Relaxed point defects in Y2Os2O7 (Fd-3m)

Each is one defect in a periodic cell, named by the atoms that it adds and removes. Nearby atoms may have rearranged, and its site needn't be the most stable one. Unless it was free, the lattice is the bulk crystal's, which may come from another functional.

One O vacancy (O55Os16Y16), relaxed in r2SCAN:
87
Lattice="-10.1907 0 0 5.0953 -5.0953 -10.1812 0 -20.3814 -20.3625" pbc="T T T"
Y -2.534 -22.931 -25.481
Os -5.102 -20.388 -25.444
O -6.373 -21.664 -24.553
O 1.27 -22.033 -24.169
O -3.825 -21.278 -24.192
O 1.282 -19.099 -24.149
O 4.17 -19.133 -24.129
O -1.277 -21.647 -23.808
Y -7.63 -20.38 -22.88
Os -2.549 -20.38 -22.932
Os -5.114 -17.843 -22.866
Y 0.039 -17.807 -22.87
O -3.798 -19.104 -22.032
O -1.269 -19.461 -21.662
O -4.219 -16.57 -21.618
O -1.285 -16.561 -21.63
O 1.657 -16.575 -21.629
O -6.318 -18.845 -21.47
O 1.287 -19.138 -21.17
Y -2.555 -17.839 -20.364
Os -5.12 -15.327 -20.342
Os -7.591 -18.143 -20.047
O -6.316 -16.718 -19.393
O -3.871 -19.108 -19.09
O -0.959 -19.108 -19.09
O 1.282 -17.013 -19.056
O -3.788 -16.152 -19.097
O -1.278 -16.539 -18.686
Y -5.018 -17.766 -17.751
Os -0.037 -17.824 -17.809
Y -7.642 -15.282 -17.81
Os -2.547 -15.257 -17.815
Y 0.042 -12.717 -17.794
O -3.862 -13.987 -16.951
O -6.388 -13.598 -16.56
O -9.324 -16.556 -16.546
O -6.363 -16.512 -16.52
O -3.422 -16.531 -16.519
O -1.287 -14.348 -16.521
O 1.277 -14.037 -16.166
Y -2.542 -12.74 -15.262
Os 2.51 -12.701 -15.291
Y -5.125 -15.226 -15.249
O -6.402 -11.422 -14.412
O -6.746 -13.987 -14.016
O 1.241 -11.858 -13.963
O -3.854 -11.071 -14.035
O -1.65 -8.942 -13.982
O -1.306 -11.507 -13.586
Os -2.585 -10.228 -12.708
Y 2.553 -10.189 -12.736
Y -0.029 -7.703 -12.749
O -3.819 -8.892 -11.833
O -6.382 -8.581 -11.477
O -4.229 -6.373 -11.453
O -1.267 -6.418 -11.478
O 1.674 -6.398 -11.479
O -1.293 -9.331 -11.438
O 1.233 -8.943 -11.048
Y -5.054 -10.212 -10.205
Os -7.643 -7.673 -10.183
Y -2.546 -7.647 -10.188
Y 0.077 -5.164 -10.247
Os 5.059 -5.105 -10.189
O -6.373 -6.39 -9.313
O -6.72 -8.917 -8.909
O -3.824 -8.917 -8.909
O -0.95 -8.917 -8.909
O 1.308 -6.777 -8.902
O -3.813 -5.916 -8.943
O -1.221 -6.211 -8.606
Os -2.496 -4.786 -7.951
Os -0.024 -7.602 -7.656
Y 2.54 -5.09 -7.635
O -3.808 -3.791 -6.828
O -1.223 -4.084 -6.528
O -9.314 -6.359 -6.38
O -6.381 -6.369 -6.368
O -3.439 -6.354 -6.37
O -6.364 -3.468 -6.337
O 1.297 -3.825 -5.967
Y -5.056 -5.122 -5.128
Os -0.018 -5.086 -5.133
Os -7.644 -2.549 -5.066
O -0.925 -3.796 -3.87
O -3.813 -3.83 -3.85
Os -0.007 -2.541 -2.554
